Relaxed point defects in CaBi4O9 (P2/c)

Each is one defect in a periodic cell, named by the atoms that it adds and removes. Nearby atoms may have rearranged, and its site needn't be the most stable one. Unless it was free, the lattice is the bulk crystal's, which may come from another functional.

Bi in place of one O atom (Bi17Ca4O35, charge +4, atomic moments summing to 0.9 μB), loosely relaxed in r2SCAN:
56
Lattice="8.2485 -5.7123 0.019 -8.2485 -5.7123 -0.019 -0.9 -5.7123 -8.7428" pbc="T T T"
O -3.669 -11.523 -8.503
Bi 0.387 -15.57 -8.427
O 4.685 -11.706 -8.438
Bi 0.276 -9.785 -8.384
O -3.743 -8.668 -8.35
O -3.659 -14.134 -8.221
Bi -5.34 -12.836 -7.696
O -0.966 -13.982 -7.568
Bi 2.965 -12.989 -7.557
O -1.161 -8.226 -7.609
O -0.921 -11.24 -7.473
Ca 5.648 -10.081 -7.06
O -0.535 -5.34 -7.062
O -6.497 -9.284 -6.816
Ca -2.744 -10.049 -6.6
O 1.156 -9.02 -6.61
O 3.779 -10.544 -5.795
Bi -0.374 -12.852 -5.674
Bi -0.339 -7.222 -5.687
O -4.431 -8.274 -5.648
O -4.478 -11.346 -5.479
O 5.969 -8.348 -5.193
O -2.165 -6.147 -4.97
Bi -5.821 -9.806 -4.889
O -1.811 -11.458 -4.771
Bi 1.96 -9.788 -4.83
O -1.797 -8.787 -4.849
Bi 4.971 -10.164 -4.055
O -7.358 -8.524 -4.094
Bi 4.901 -6.881 -3.971
O 1.194 -5.535 -3.977
O 0.828 -11.291 -3.893
Bi -3.304 -7.681 -3.941
O 0.603 -8.469 -3.814
O 3.429 -8.46 -3.787
O -4.456 -6.148 -3.158
O -4.744 -9.072 -3.15
Bi -0.366 -4.315 -3.052
Bi -0.779 -9.969 -2.96
O 6.21 -7.86 -2.411
O 3.901 -6.045 -2.431
Ca -6.431 -7.083 -2.267
Ca 1.846 -7.15 -2.229
O -2.244 -8.013 -2.137
O -0.077 -5.935 -1.508
O 0.25 -3.169 -1.333
O 0.198 -8.854 -1.237
O 0.056 -11.58 -1.144
Bi 4.279 -4.271 -1.149
Bi -3.806 -4.27 -1.041
O 2.837 -8.535 -0.523
Bi -1.273 -1.615 -0.54
Bi -1.181 -7.231 -0.36
O -5.454 -5.546 -0.369
O 2.772 -2.695 -0.426
O 2.601 -5.439 -0.278

O in place of one Ca atom (Bi16Ca3O37, charge +2, atomic moments summing to 1.8 μB), loosely relaxed in r2SCAN:
56
Lattice="8.2485 -5.7123 0.019 -8.2485 -5.7123 -0.019 -0.9 -5.7123 -8.7428" pbc="T T T"
Bi 0.32 -15.589 -8.327
O -3.406 -14.909 -8.3
O -3.683 -8.592 -8.345
O -3.53 -11.913 -8.192
O 4.871 -11.532 -8.2
Bi 0.469 -9.72 -8.25
O -0.842 -13.723 -7.597
O 5.409 -10.31 -7.613
Bi 2.902 -13.007 -7.474
Bi -5.494 -12.593 -7.392
O -1.134 -8.087 -7.392
O -0.749 -10.995 -7.266
O 0.751 -5.982 -6.682
Ca -2.752 -10.041 -6.582
O -6.781 -8.821 -6.601
O 2.417 -11.14 -6.364
O 1.186 -8.766 -6.441
O -4.8 -10.969 -5.976
Bi -0.335 -12.799 -5.635
O -4.401 -8.116 -5.637
O 3.564 -8.067 -5.585
Bi -0.272 -7.383 -5.528
O -2.048 -11.608 -4.853
Bi 2.423 -9.817 -4.777
Bi -5.939 -9.685 -4.828
O -1.816 -8.76 -4.776
O 6.439 -8.594 -4.825
O -1.685 -6.069 -4.646
Bi -3.272 -7.379 -3.971
Bi 4.922 -7.366 -4.035
O -7.421 -8.416 -3.923
O 0.745 -8.395 -3.948
O 1.055 -5.403 -3.922
O 1.026 -11.059 -3.742
O -4.505 -5.836 -3.408
O -4.804 -8.876 -3.181
O 3.448 -8.874 -3.128
Bi -0.67 -4.254 -3.143
Bi -0.682 -10.009 -2.977
O 3.801 -6.038 -2.96
O 6.011 -7.924 -2.194
Ca -6.341 -7.034 -2.204
Ca 1.788 -7.05 -2.188
O -2.563 -8.005 -2.052
O -0.282 -6.016 -1.561
Bi 4.227 -4.319 -1.415
O 0.191 -8.853 -1.328
Bi -3.893 -4.17 -1.342
O 0.234 -3.172 -1.15
O 0.029 -11.621 -1.138
O 2.829 -8.546 -0.473
O 2.533 -5.429 -0.525
Bi -1.221 -7.408 -0.429
O -5.395 -5.526 -0.411
Bi -1.19 -1.707 -0.439
O 2.924 -2.735 -0.321

O in place of one Ca atom (Bi16Ca3O37, charge -2), loosely relaxed in r2SCAN:
56
Lattice="8.2485 -5.7123 0.019 -8.2485 -5.7123 -0.019 -0.9 -5.7123 -8.7428" pbc="T T T"
O -3.743 -14.314 -8.35
Bi 0.305 -15.599 -8.338
O -3.467 -11.657 -8.299
Bi 0.395 -9.686 -8.29
O -3.678 -8.707 -8.227
Bi 2.961 -13.022 -7.652
O -0.942 -13.738 -7.58
Bi -5.18 -12.857 -7.501
O -0.952 -8.004 -7.542
O -0.74 -10.974 -7.225
O -1.921 -5.438 -6.926
O 5.342 -10.315 -6.653
Ca -2.738 -10.079 -6.541
O 1.408 -9.053 -6.545
O -6.855 -8.934 -6.515
O 4.201 -10.955 -6.376
O -4.773 -10.953 -5.927
Bi -0.3 -12.873 -5.637
O -4.414 -8.048 -5.586
O 3.698 -8.001 -5.486
Bi -0.133 -7.294 -5.436
O -1.716 -8.708 -4.885
O -2.012 -11.65 -4.812
Bi -5.865 -9.662 -4.81
O 6.51 -8.625 -4.805
Bi 2.532 -9.852 -4.718
O -1.69 -6.083 -4.364
O 1.116 -5.443 -3.964
O -7.354 -8.453 -3.859
O 0.855 -8.502 -3.892
Bi -3.227 -7.438 -3.943
Bi 4.972 -7.39 -3.94
O 1 -11.202 -3.79
O -4.694 -8.94 -3.179
O -4.443 -5.992 -3.147
Bi -0.637 -4.284 -3.129
Bi -0.619 -10.026 -3.022
O 3.547 -8.878 -3.029
O 3.876 -6.054 -2.849
O -2.353 -8.112 -2.152
O 6.119 -8.073 -2.239
Ca -6.375 -7.054 -2.185
Ca 1.849 -7.093 -2.163
O -0.208 -6.07 -1.538
O 0.186 -8.881 -1.284
Bi -3.888 -4.353 -1.319
O -0.057 -11.703 -1.224
Bi 4.305 -4.321 -1.241
O 0.118 -3.264 -1.183
O -5.461 -5.545 -0.536
O 2.776 -2.761 -0.475
O 2.864 -8.549 -0.431
Bi -1.267 -7.392 -0.405
O 2.553 -5.463 -0.402
Bi -1.286 -1.719 -0.434
O 5.351 -6.13 -0.125

O in place of one Ca atom (Bi16Ca3O37, charge -4), loosely relaxed in r2SCAN:
56
Lattice="8.2485 -5.7123 0.019 -8.2485 -5.7123 -0.019 -0.9 -5.7123 -8.7428" pbc="T T T"
O -3.786 -14.273 -8.404
Bi 0.163 -15.542 -8.333
O -3.475 -11.635 -8.273
Bi 0.367 -9.768 -8.318
O -3.648 -8.625 -8.189
O -0.906 -13.593 -7.694
Bi 2.98 -12.939 -7.609
Bi -5.237 -12.838 -7.53
O -0.912 -8.308 -7.441
O 6.366 -10.379 -7.294
O -1.561 -6.037 -7.28
O -0.697 -10.993 -7.104
O 1.693 -9.288 -6.654
Ca -2.756 -10.05 -6.52
O -7.069 -9.004 -6.424
O -4.885 -10.98 -6.008
Bi -0.312 -12.888 -5.676
O -4.381 -8.279 -5.673
O 3.688 -8.039 -5.47
Bi -0.284 -7.174 -5.538
O 3.635 -11.445 -5.41
O -1.792 -8.59 -4.895
O -2.055 -11.63 -4.809
Bi 2.547 -9.793 -4.784
Bi -5.907 -9.676 -4.807
O 6.479 -8.6 -4.806
O -1.698 -6.005 -4.343
Bi -3.378 -7.244 -4.056
O 0.895 -8.451 -4.01
O 1.158 -11.097 -3.86
Bi 4.978 -7.396 -3.907
O 1.082 -5.398 -3.88
O -7.371 -8.399 -3.829
O -4.748 -8.884 -3.206
Bi -0.596 -9.914 -3.113
O 3.57 -9.011 -3.076
Bi -0.662 -4.187 -3.077
O 3.792 -6.055 -2.928
O -4.319 -6.148 -2.609
O -2.296 -8.12 -2.283
O 6.084 -7.993 -2.171
Ca 1.805 -7.073 -2.162
Ca -6.4 -7.04 -2.14
O -0.085 -11.611 -1.404
O 0.169 -8.773 -1.383
O -0.22 -5.94 -1.446
Bi 4.296 -4.249 -1.272
Bi -3.905 -4.325 -1.17
O 0.126 -3.166 -1.177
Bi -1.339 -7.37 -0.497
O 2.522 -5.467 -0.495
O 2.735 -2.778 -0.467
O 2.854 -8.489 -0.44
O -5.426 -5.593 -0.331
Bi -1.255 -1.556 -0.32
O 5.224 -6.061 -0.107

O in place of one Ca atom (Bi16Ca3O37, charge +3, atomic moments summing to 2.6 μB), loosely relaxed in r2SCAN:
56
Lattice="8.2485 -5.7123 0.019 -8.2485 -5.7123 -0.019 -0.9 -5.7123 -8.7428" pbc="T T T"
Bi 0.317 -15.586 -8.355
O -3.716 -8.62 -8.384
O -3.532 -11.883 -8.205
O 4.835 -11.557 -8.182
Bi 0.596 -9.796 -8.226
O 4.792 -9.33 -8.134
O 5.469 -10.387 -7.744
O -0.953 -13.769 -7.588
Bi 2.859 -13.037 -7.489
Bi -5.525 -12.547 -7.398
O -0.729 -11 -7.287
O -1.319 -8.04 -7.266
O 0.711 -5.934 -6.722
Ca -2.739 -10.012 -6.573
O -6.825 -8.814 -6.618
O 1.151 -8.68 -6.479
O 2.361 -11.042 -6.449
O -4.811 -10.933 -6.015
Bi -0.359 -12.817 -5.653
O -4.435 -8.105 -5.614
O 3.572 -8.061 -5.617
Bi -0.306 -7.328 -5.528
O -2.049 -11.623 -4.874
Bi 2.381 -9.765 -4.813
Bi -5.936 -9.66 -4.841
O 6.439 -8.631 -4.836
O -1.838 -8.75 -4.704
O -1.696 -6.054 -4.57
O 0.732 -8.378 -3.965
Bi 4.941 -7.388 -4.047
O 1.058 -5.393 -3.966
O -7.4 -8.395 -3.922
Bi -3.286 -7.386 -3.923
O 1.049 -11.026 -3.73
O -4.517 -5.87 -3.359
O -4.785 -8.904 -3.156
O 3.46 -8.879 -3.161
Bi -0.649 -4.24 -3.161
Bi -0.686 -9.998 -2.993
O 3.819 -6.051 -2.981
O 6.09 -7.927 -2.209
Ca -6.345 -7.054 -2.18
Ca 1.812 -7.065 -2.235
O -2.535 -8.005 -1.972
O -0.194 -5.963 -1.596
Bi 4.28 -4.369 -1.453
Bi -3.9 -4.192 -1.356
O 0.144 -8.825 -1.317
O 0.005 -11.619 -1.054
O 0.334 -3.161 -1.05
O 2.609 -5.489 -0.558
O 2.809 -8.567 -0.503
Bi -1.179 -7.282 -0.452
O -5.393 -5.541 -0.404
Bi -1.166 -1.77 -0.412
O 3.037 -2.796 -0.292

O in place of one Ca atom (Bi16Ca3O37, charge +1, atomic moments summing to 0.9 μB), loosely relaxed in r2SCAN:
56
Lattice="8.2485 -5.7123 0.019 -8.2485 -5.7123 -0.019 -0.9 -5.7123 -8.7428" pbc="T T T"
O -3.686 -8.6 -8.355
Bi 0.285 -15.594 -8.303
O -3.418 -14.877 -8.305
Bi 0.441 -9.706 -8.271
O -3.527 -11.885 -8.199
O 4.868 -11.51 -8.21
O -0.861 -13.66 -7.607
O 5.427 -10.282 -7.64
Bi 2.891 -13.034 -7.463
Bi -5.484 -12.591 -7.406
O -1.145 -8.064 -7.4
O -0.771 -10.955 -7.264
O 0.806 -6.048 -6.659
Ca -2.765 -10.024 -6.578
O -6.773 -8.809 -6.558
O 1.175 -8.81 -6.451
O 2.51 -11.187 -6.289
O -4.802 -10.966 -5.981
Bi -0.348 -12.776 -5.655
O -4.359 -8.149 -5.64
O 3.563 -8.053 -5.586
Bi -0.251 -7.408 -5.527
O -2.082 -11.601 -4.873
Bi 2.426 -9.81 -4.779
Bi -5.942 -9.695 -4.814
O -1.793 -8.768 -4.771
O 6.44 -8.589 -4.833
O -1.674 -6.084 -4.666
Bi -3.261 -7.384 -3.975
Bi 4.919 -7.364 -4.038
O -7.413 -8.428 -3.898
O 0.769 -8.391 -3.949
O 1.048 -5.413 -3.914
O 1.053 -11.04 -3.704
O -4.485 -5.854 -3.383
O -4.795 -8.885 -3.18
Bi -0.672 -4.242 -3.152
O 3.463 -8.881 -3.136
O 3.785 -6.038 -2.963
Bi -0.671 -10.027 -2.945
O 5.999 -7.911 -2.206
Ca 1.778 -7.062 -2.174
Ca -6.333 -7.033 -2.202
O -2.563 -7.998 -2.055
O -0.288 -5.988 -1.559
Bi 4.214 -4.326 -1.41
O 0.164 -8.821 -1.342
Bi -3.904 -4.2 -1.331
O 0.011 -11.644 -1.197
O 0.211 -3.158 -1.155
O 2.816 -8.578 -0.489
O 2.504 -5.418 -0.542
Bi -1.221 -7.39 -0.434
O -5.365 -5.57 -0.397
Bi -1.215 -1.69 -0.45
O 2.912 -2.74 -0.328

O in place of one Ca atom (Bi16Ca3O37, charge -3, atomic moments summing to 0.9 μB), loosely relaxed in r2SCAN:
56
Lattice="8.2485 -5.7123 0.019 -8.2485 -5.7123 -0.019 -0.9 -5.7123 -8.7428" pbc="T T T"
Bi 0.271 -15.59 -8.352
O -3.736 -14.324 -8.325
O -3.456 -11.644 -8.293
Bi 0.39 -9.673 -8.308
O -3.71 -8.687 -8.223
O -0.949 -13.722 -7.588
Bi 2.945 -12.985 -7.644
Bi -5.174 -12.869 -7.494
O -1.007 -8.098 -7.528
O -0.707 -10.97 -7.202
O -1.742 -5.621 -7.056
O 5.534 -10.513 -6.576
Ca -2.732 -10.072 -6.56
O 1.423 -8.99 -6.609
O -6.893 -8.971 -6.505
O 4.491 -11.23 -6.102
O -4.771 -10.952 -5.943
Bi -0.293 -12.868 -5.629
O -4.449 -8.079 -5.591
O 3.722 -7.998 -5.509
Bi -0.165 -7.282 -5.455
O -1.752 -8.697 -4.891
O -2.017 -11.643 -4.827
Bi -5.861 -9.668 -4.815
O 6.513 -8.61 -4.778
Bi 2.518 -9.872 -4.747
O -1.632 -6.111 -4.259
Bi -3.251 -7.395 -3.973
O -7.347 -8.454 -3.861
O 0.825 -8.513 -3.918
Bi 4.96 -7.378 -3.942
O 1.12 -5.439 -3.95
O 0.924 -11.226 -3.799
O -4.693 -8.922 -3.191
O -4.493 -5.968 -3.184
Bi -0.631 -4.267 -3.11
Bi -0.647 -10.023 -3.045
O 3.523 -8.847 -3.041
O 3.859 -6.023 -2.879
O 6.115 -8.03 -2.226
Ca 1.84 -7.087 -2.181
Ca -6.406 -7.035 -2.201
O -2.425 -8.037 -2.135
O -0.188 -6.039 -1.496
O 0.163 -8.858 -1.309
Bi -3.917 -4.309 -1.329
Bi 4.305 -4.273 -1.254
O -0.064 -11.684 -1.191
O 0.115 -3.221 -1.188
O -5.49 -5.512 -0.58
O 2.771 -2.743 -0.515
O 2.855 -8.515 -0.433
Bi -1.281 -7.38 -0.413
O 2.558 -5.443 -0.416
Bi -1.31 -1.68 -0.398
O 5.294 -6.122 -0.137

O in place of one Bi atom (Bi15Ca4O37, charge +1), loosely relaxed in r2SCAN:
56
Lattice="8.2485 -5.7123 0.019 -8.2485 -5.7123 -0.019 -0.9 -5.7123 -8.7428" pbc="T T T"
O 4.657 -11.652 -8.524
O -3.7 -14.475 -8.351
Bi 0.346 -15.319 -8.282
O -3.599 -8.602 -8.274
Bi 0.453 -9.679 -8.22
O -3.383 -11.821 -8.052
Bi 3.105 -12.965 -7.599
O -1.13 -13.907 -7.516
O -0.964 -8.098 -7.481
Bi -5.121 -12.99 -7.402
O -0.669 -10.994 -7.15
O -0.54 -5.245 -7.01
Ca 5.515 -10.079 -6.556
O -6.774 -8.807 -6.59
Ca -2.787 -10.083 -6.548
O 1.507 -8.902 -6.504
O 3.277 -11.182 -6.22
O -4.902 -11.123 -5.92
O 3.922 -8.304 -5.661
O -4.448 -8.201 -5.706
Bi -0.359 -12.844 -5.607
Bi -0.266 -7.139 -5.545
O -2.091 -11.706 -4.812
Bi -5.967 -9.741 -4.834
O -1.808 -8.68 -4.786
O 6.437 -8.726 -4.81
O -2.055 -5.983 -4.84
Bi 2.443 -9.921 -4.7
O 0.902 -11.243 -4.029
Bi -3.368 -7.392 -4.024
O 1.015 -5.477 -3.954
O 0.837 -8.597 -3.889
O -7.455 -8.502 -3.918
Bi 4.952 -7.474 -3.875
O -4.743 -5.968 -3.425
O -4.765 -8.969 -3.229
O 3.466 -8.862 -3.166
Bi -0.678 -9.988 -3.132
Bi -0.723 -4.229 -3.031
O 3.932 -6.1 -2.731
O 6.363 -7.915 -2.32
Ca -6.451 -7.165 -2.285
O -2.512 -7.981 -2.152
Ca 1.841 -7.104 -2.23
O -0.182 -6.084 -1.512
O 0.135 -8.894 -1.255
O 0.086 -11.671 -1.183
Bi 4.337 -4.278 -1.248
O 0.242 -3.266 -1.18
O -4.438 -5.215 -1.021
Bi -1.308 -7.387 -0.453
O 2.851 -2.712 -0.446
Bi -1.196 -1.678 -0.431
O 2.657 -8.143 -0.266
O -5.451 -5.589 -0.299
O 2.743 -5.427 -0.207

O in place of one Bi atom (Bi15Ca4O37, charge -1), loosely relaxed in r2SCAN:
56
Lattice="8.2485 -5.7123 0.019 -8.2485 -5.7123 -0.019 -0.9 -5.7123 -8.7428" pbc="T T T"
Bi 0.39 -15.39 -8.41
O 4.733 -11.632 -8.377
O -3.715 -14.428 -8.322
Bi 0.429 -9.717 -8.307
O -3.633 -8.627 -8.292
O -3.329 -11.801 -8.023
O -1.061 -13.922 -7.563
Bi 3.033 -13.019 -7.6
O -0.96 -8.131 -7.532
Bi -5.122 -12.888 -7.418
O -0.662 -10.997 -7.178
O -0.58 -5.302 -7.205
Ca -2.748 -10.051 -6.56
Ca 5.53 -10.074 -6.569
O -6.778 -9.038 -6.62
O 1.584 -9.14 -6.547
O -4.754 -11.121 -5.795
Bi -0.307 -12.881 -5.685
O -4.406 -8.272 -5.667
O 3.915 -8.252 -5.652
Bi -0.235 -7.166 -5.602
O 3.674 -11.248 -5.374
O 6.46 -8.675 -4.872
O -1.908 -5.932 -4.852
O -1.971 -11.684 -4.83
Bi -5.896 -9.75 -4.811
O -1.795 -8.594 -4.822
Bi 2.447 -9.726 -4.665
Bi -3.379 -7.272 -4.07
O 1.033 -11.173 -3.955
O -7.455 -8.494 -3.962
O 0.812 -8.505 -3.899
Bi 4.962 -7.401 -3.929
O 1.051 -5.445 -3.921
Bi -0.665 -10.011 -3.159
O -4.823 -8.83 -3.177
O 3.458 -8.729 -3.134
Bi -0.723 -4.223 -3.07
O 3.942 -5.989 -2.849
O -4.591 -5.684 -2.787
O 6.251 -7.956 -2.325
O -2.51 -7.917 -2.169
Ca -6.551 -7.197 -2.247
Ca 1.865 -7.03 -2.21
O -0.188 -6.071 -1.495
O -4.391 -5.303 -1.422
O -0.065 -11.716 -1.337
O 0.037 -8.958 -1.283
Bi 4.307 -4.207 -1.283
O 0.175 -3.249 -1.224
O -5.561 -5.616 -0.652
O 2.622 -5.407 -0.457
O 2.785 -2.728 -0.469
O 2.601 -8.282 -0.395
Bi -1.314 -7.391 -0.446
Bi -1.287 -1.663 -0.431

O in place of one Bi atom (Bi15Ca4O37, charge -3), loosely relaxed in r2SCAN:
56
Lattice="8.2485 -5.7123 0.019 -8.2485 -5.7123 -0.019 -0.9 -5.7123 -8.7428" pbc="T T T"
O 4.737 -11.643 -8.496
Bi 0.336 -15.363 -8.269
O -3.686 -14.371 -8.35
Bi 0.501 -9.668 -8.231
O -3.577 -8.609 -8.24
O -3.188 -11.773 -7.987
Bi 3.062 -12.933 -7.612
O -1.066 -13.845 -7.498
Bi -5.085 -12.754 -7.495
O -0.943 -8.076 -7.534
O -0.783 -5.273 -7.177
O -0.59 -10.974 -7.124
Ca -2.701 -10.028 -6.564
Ca 5.465 -10.007 -6.578
O -6.856 -9.002 -6.509
O 1.38 -8.904 -6.423
O 3.332 -10.947 -6.221
O -4.717 -11.029 -5.828
O -4.434 -8.186 -5.651
Bi -0.257 -12.847 -5.602
O 3.957 -8.219 -5.629
Bi -0.237 -7.123 -5.627
O -1.778 -8.608 -4.865
O -1.977 -11.721 -4.772
Bi -5.853 -9.701 -4.781
O 6.541 -8.71 -4.839
O -2.015 -5.921 -4.834
Bi 2.475 -9.824 -4.717
O 0.956 -11.171 -4.024
Bi -3.34 -7.327 -4.039
Bi 4.981 -7.498 -3.906
O 1.143 -5.446 -3.924
O -7.361 -8.46 -3.837
O 0.847 -8.525 -3.831
O -4.736 -5.961 -3.511
Bi -0.667 -9.996 -3.15
O -4.698 -8.928 -3.166
O 3.477 -8.858 -3.143
Bi -0.646 -4.232 -3.052
O 3.989 -6.1 -2.779
O 6.171 -8.165 -2.275
O -2.459 -7.886 -2.187
Ca 1.923 -7.096 -2.225
Ca -6.32 -7.02 -2.196
O -0.174 -11.842 -1.615
O -0.116 -6.138 -1.534
O -0.075 -9.071 -1.169
Bi 4.357 -4.265 -1.246
O 0.18 -3.316 -1.151
O -4.709 -5.766 -0.641
O 2.849 -2.76 -0.453
Bi -1.261 -1.708 -0.473
O 2.533 -8.299 -0.36
Bi -1.269 -7.394 -0.443
O 2.652 -5.42 -0.407
O -6.082 -5.778 -0.204

O in place of one Bi atom (Bi15Ca4O37, charge -5), loosely relaxed in r2SCAN:
56
Lattice="8.2485 -5.7123 0.019 -8.2485 -5.7123 -0.019 -0.9 -5.7123 -8.7428" pbc="T T T"
Bi 0.375 -15.433 -8.393
Bi 0.35 -9.958 -8.393
O -3.673 -8.628 -8.382
O -3.644 -14.46 -8.294
O 4.768 -11.652 -8.264
O -3.427 -11.791 -8.1
Bi 3.039 -13.025 -7.6
O -1.054 -13.965 -7.507
Bi -5.172 -13.043 -7.506
O -1.082 -8.131 -7.525
O -0.696 -5.416 -7.375
O -0.826 -11.185 -7.063
Ca -2.803 -10.046 -6.585
O -6.865 -9.223 -6.576
Ca 5.56 -10.072 -6.536
O 1.599 -9.257 -6.502
O -4.77 -11.238 -5.806
Bi -0.297 -12.781 -5.676
O -4.442 -8.43 -5.713
O 3.971 -8.287 -5.669
Bi -0.228 -7.162 -5.704
O 3.724 -11.177 -5.429
O -1.702 -8.618 -4.89
O -1.749 -5.856 -4.91
O -1.988 -11.64 -4.765
Bi -5.851 -9.83 -4.788
O 6.469 -8.639 -4.832
Bi 2.445 -9.753 -4.654
Bi -3.356 -7.193 -4.108
O 0.938 -11.157 -4.029
O -7.422 -8.512 -3.957
Bi 4.904 -7.333 -3.976
O 1.02 -5.449 -3.868
O 0.844 -8.468 -3.842
Bi -0.694 -9.886 -3.161
O -4.883 -8.936 -3.141
O 3.466 -8.681 -3.149
Bi -0.72 -4.125 -3.138
O 3.793 -5.915 -3.011
O -4.851 -5.62 -2.693
O 6.121 -7.815 -2.324
Ca -6.532 -7.246 -2.205
Ca 1.896 -7.034 -2.17
O -2.249 -7.755 -2.15
O -0.081 -11.647 -1.401
O -4.519 -5.186 -1.37
O 0.11 -8.876 -1.269
Bi 4.375 -4.218 -1.332
O 0.088 -3.067 -1.325
O 0.041 -5.94 -1.186
O 2.994 -2.714 -0.567
O -5.58 -5.608 -0.497
Bi -1.247 -7.341 -0.382
O 2.923 -5.573 -0.428
Bi -1.27 -1.619 -0.438
O 2.6 -8.295 -0.349

O in place of one Bi atom (Bi15Ca4O37, charge -7), loosely relaxed in r2SCAN:
56
Lattice="8.2485 -5.7123 0.019 -8.2485 -5.7123 -0.019 -0.9 -5.7123 -8.7428" pbc="T T T"
Bi 0.354 -15.66 -8.39
O -3.54 -14.496 -8.369
O 4.698 -11.645 -8.37
O -3.613 -8.616 -8.439
Bi 0.416 -9.918 -8.349
O -3.366 -11.771 -8.18
O -6.758 -11.644 -8.07
Bi 3.031 -13.073 -7.65
Bi -5.132 -13.002 -7.553
O -1.013 -13.955 -7.523
O -1.088 -8.104 -7.493
O -1.004 -5.357 -7.249
O -0.76 -11.161 -7.055
Ca -2.77 -10.058 -6.628
Ca 5.472 -9.993 -6.488
O -7.013 -9.228 -6.471
O 1.614 -9.192 -6.502
O -4.755 -11.281 -5.784
O -4.425 -8.484 -5.785
Bi -0.229 -6.968 -5.804
Bi -0.269 -12.811 -5.682
O 3.694 -11.251 -5.646
O 3.996 -8.307 -5.637
O -2.036 -11.636 -4.863
O -1.675 -8.583 -4.928
Bi -5.848 -9.826 -4.807
O 6.496 -8.631 -4.791
O -1.75 -5.788 -4.78
Bi 2.485 -9.806 -4.648
O 0.793 -11.115 -4.168
Bi -3.355 -7.193 -4.168
Bi 4.903 -7.293 -3.979
O -7.368 -8.474 -3.894
O 0.901 -8.446 -3.835
O 1.022 -5.421 -3.842
Bi -0.693 -9.781 -3.247
O -4.8 -8.936 -3.193
O 3.541 -8.64 -3.116
O -4.897 -5.61 -3.132
Bi -0.677 -4.087 -3.109
O 3.758 -5.897 -2.997
O 6.245 -7.581 -2.352
O -2.234 -7.726 -2.2
Ca -6.421 -7.219 -2.132
Ca 1.923 -7.107 -2.12
O -5.11 -5.446 -1.719
Bi 4.439 -4.27 -1.353
O 0.135 -8.894 -1.286
O 0.132 -3.003 -1.284
O 0.107 -11.558 -1.229
O 0.074 -5.949 -1.21
O 3.081 -2.766 -0.591
Bi -1.189 -7.382 -0.416
O 2.937 -5.591 -0.416
Bi -1.211 -1.542 -0.416
O 2.587 -8.443 -0.313

O in place of one Bi atom (Bi15Ca4O37, charge -2, atomic moments summing to 0.9 μB), loosely relaxed in r2SCAN:
56
Lattice="8.2485 -5.7123 0.019 -8.2485 -5.7123 -0.019 -0.9 -5.7123 -8.7428" pbc="T T T"
Bi 0.384 -15.353 -8.381
O -3.716 -14.428 -8.297
O 4.761 -11.667 -8.342
Bi 0.421 -9.707 -8.311
O -3.651 -8.661 -8.323
O -3.334 -11.781 -8.079
O -1.065 -13.902 -7.553
Bi 3.055 -13.041 -7.563
O -0.975 -8.129 -7.547
Bi -5.112 -12.874 -7.422
O -0.604 -5.309 -7.292
O -0.668 -10.982 -7.173
Ca 5.537 -10.076 -6.578
Ca -2.75 -10.041 -6.556
O -6.794 -9.055 -6.607
O 1.58 -9.125 -6.57
O -4.749 -11.148 -5.784
Bi -0.292 -12.867 -5.662
O -4.409 -8.349 -5.677
O 3.926 -8.224 -5.649
Bi -0.191 -7.142 -5.626
O 3.689 -11.154 -5.441
O 6.464 -8.666 -4.876
O -1.714 -8.599 -4.862
O -1.793 -5.877 -4.894
O -1.969 -11.678 -4.811
Bi -5.878 -9.754 -4.804
Bi 2.439 -9.707 -4.705
Bi -3.329 -7.235 -4.077
O 1.034 -11.162 -3.998
O -7.477 -8.488 -3.981
O 0.836 -8.478 -3.894
Bi 4.959 -7.405 -3.929
O 1.054 -5.453 -3.945
Bi -0.672 -9.962 -3.184
O 3.466 -8.742 -3.151
O -4.901 -8.908 -3.13
Bi -0.726 -4.243 -3.111
O 3.938 -6.019 -2.827
O -4.685 -5.656 -2.607
O 6.208 -8.017 -2.325
Ca -6.553 -7.211 -2.249
Ca 1.871 -7.029 -2.202
O -2.425 -8.009 -2.145
O -0.18 -6.097 -1.51
O -0.114 -11.767 -1.42
O 0.075 -8.973 -1.276
O -4.468 -5.225 -1.305
Bi 4.292 -4.2 -1.295
O 0.171 -3.267 -1.237
Bi -1.313 -7.411 -0.456
O -5.617 -5.587 -0.536
O 2.602 -5.401 -0.453
O 2.783 -2.705 -0.456
Bi -1.296 -1.692 -0.452
O 2.613 -8.27 -0.372
